Relaxed crystal structures

K2HfF6 (Cmcm), relaxed in r2SCAN+rVV10:
{"group": "Cmcm", "cell": {"a": 6.52, "b": 11.318, "c": 6.787}, "sites": [["Hf", "4c", 0, 0.0526, 0.25], ["K", "8f", 0, 0.3457, -0.0009], ["F", "8f", 0, 0.8993, 0.0487], ["F", "8g", 0.1907, 0.2007, 0.25], ["F", "8g", 0.2935, 0.9917, 0.25]]}

KLu2F7 (P4/mbm), relaxed in r2SCAN+rVV10:
{"group": "P4/mbm", "cell": {"a": 8.388, "c": 4.28}, "sites": [["K", "2b", 0, 0, 0.5], ["Lu", "4g", 0.1781, 0.6781, 0], ["F", "4h", 0.191, 0.691, 0.5], ["F", "2d", 0, 0.5, 0], ["F", "8i", 0.2057, 0.9394, 0]]}

KYF4 (I41/amd), relaxed in r2SCAN+rVV10:
{"group": "I4_1/amd", "origin": 2, "cell": {"a": 5.748, "c": 10.714}, "sites": [["K", "4a", 0, 0.75, 0.125], ["Y", "4b", 0, 0.25, 0.375], ["F", "16f", 0.2901, 0, 0]]}

KYF4 (P4/mmm), relaxed in r2SCAN+rVV10:
{"group": "P4/mmm", "cell": {"a": 3.823, "c": 6.128}, "sites": [["Y", "1a", 0, 0, 0], ["K", "1d", 0.5, 0.5, 0.5], ["F", "4i", 0, 0.5, 0.2053]]}

K2HfF6 (P4/mnc), relaxed in r2SCAN+rVV10:
{"group": "P4/mnc", "cell": {"a": 5.935, "c": 8.844}, "sites": [["Hf", "2a", 0, 0, 0], ["K", "4d", 0, 0.5, 0.25], ["F", "4e", 0, 0, 0.2263], ["F", "8h", 0.2958, 0.1585, 0]]}
